Relaxed surfaces of TaCZr2N2 (I4/mmm)

Miller indices refer to the conventional cell with roughly a = 3.2 Å, c = 13.6 Å. A slab's termination, or an adsorbate's site, needn't be the most stable one. Unless it was free, the lattice is the bulk crystal's, which may come from another functional.

A (001) slab (2 C, 4 N, 2 Ta and 4 Zr atoms), relaxed in RPBE:
12
Lattice="3.2288 0 0 0 3.2288 0 0 0 26.5108" pbc="T T F"
N 0 0 7.475
Zr 1.614 1.614 7.619
Ta 0 0 9.838
C 1.614 1.614 9.773
Zr 1.614 1.614 12.042
N 0 0 12.108
N 1.614 1.614 14.402
Zr 0 0 14.469
C 0 0 16.737
Ta 1.614 1.614 16.673
Zr 0 0 18.892
N 1.614 1.614 19.035

A (001) slab with H added as an adsorbate (8 C, 1 H, 16 N, 8 Ta and 16 Zr atoms), relaxed in RPBE with the first 32 atoms held:
49
Lattice="6.4576 0 0 0 6.4576 0 0 0 26.5108" pbc="T T F"
N 0 0 6.225
N 3.229 0 6.225
N 0 3.229 6.225
N 3.229 3.229 6.225
Zr 1.614 1.614 6.369
Zr 4.843 1.614 6.369
Zr 1.614 4.843 6.369
Zr 4.843 4.843 6.369
C 1.614 1.614 8.523
C 4.843 1.614 8.523
C 1.614 4.843 8.523
C 4.843 4.843 8.523
Ta 0 0 8.588
Ta 3.229 0 8.588
Ta 0 3.229 8.588
Ta 3.229 3.229 8.588
Zr 1.614 1.614 10.792
Zr 4.843 1.614 10.792
Zr 1.614 4.843 10.792
Zr 4.843 4.843 10.792
N 0 0 10.858
N 3.229 0 10.858
N 0 3.229 10.858
N 3.229 3.229 10.858
Zr 0 0 13.219
Zr 3.229 0 13.219
N 1.614 1.614 13.152
N 4.843 1.614 13.152
Zr 0 3.229 13.219
Zr 3.229 3.229 13.219
N 1.614 4.843 13.152
N 4.843 4.843 13.152
Ta 1.577 1.577 15.447
Ta 4.88 1.577 15.448
Ta 1.577 4.88 15.448
Ta 4.88 4.88 15.448
C 0 0 15.513
C 3.229 0 15.496
C 0 3.229 15.496
C 3.228 3.228 15.481
Zr 3.229 3.229 17.625
Zr 3.229 0 17.664
N 1.628 1.628 17.737
N 4.83 1.629 17.736
Zr 0 3.229 17.664
N 1.629 4.83 17.736
N 4.83 4.83 17.736
Zr 0 0 17.836
H 6.456 6.456 19.803

A (001) slab with H added as an adsorbate (8 C, 1 H, 16 N, 8 Ta and 16 Zr atoms), relaxed in RPBE with the first 32 atoms held:
49
Lattice="6.4576 0 0 0 6.4576 0 0 0 26.5108" pbc="T T F"
N 0 0 6.225
N 3.229 0 6.225
N 0 3.229 6.225
N 3.229 3.229 6.225
Zr 1.614 1.614 6.369
Zr 4.843 1.614 6.369
Zr 1.614 4.843 6.369
Zr 4.843 4.843 6.369
C 1.614 1.614 8.523
C 4.843 1.614 8.523
C 1.614 4.843 8.523
C 4.843 4.843 8.523
Ta 0 0 8.588
Ta 3.229 0 8.588
Ta 0 3.229 8.588
Ta 3.229 3.229 8.588
Zr 1.614 1.614 10.792
Zr 4.843 1.614 10.792
Zr 1.614 4.843 10.792
Zr 4.843 4.843 10.792
N 0 0 10.858
N 3.229 0 10.858
N 0 3.229 10.858
N 3.229 3.229 10.858
Zr 0 0 13.219
Zr 3.229 0 13.219
N 1.614 1.614 13.152
N 4.843 1.614 13.152
Zr 0 3.229 13.219
Zr 3.229 3.229 13.219
N 1.614 4.843 13.152
N 4.843 4.843 13.152
Ta 1.569 1.614 15.436
Ta 4.889 1.614 15.436
C 3.229 0.002 15.48
C 0 3.232 15.541
C 3.229 3.226 15.48
Ta 1.593 4.843 15.453
Ta 4.864 4.843 15.453
C 0 6.455 15.541
Zr 3.229 0.018 17.627
Zr 3.229 3.211 17.627
N 1.688 4.843 17.622
N 4.77 4.843 17.622
N 1.61 1.614 17.814
N 4.847 1.614 17.814
Zr 0 3.283 17.777
Zr 0 6.404 17.777
H 0 4.843 19.389
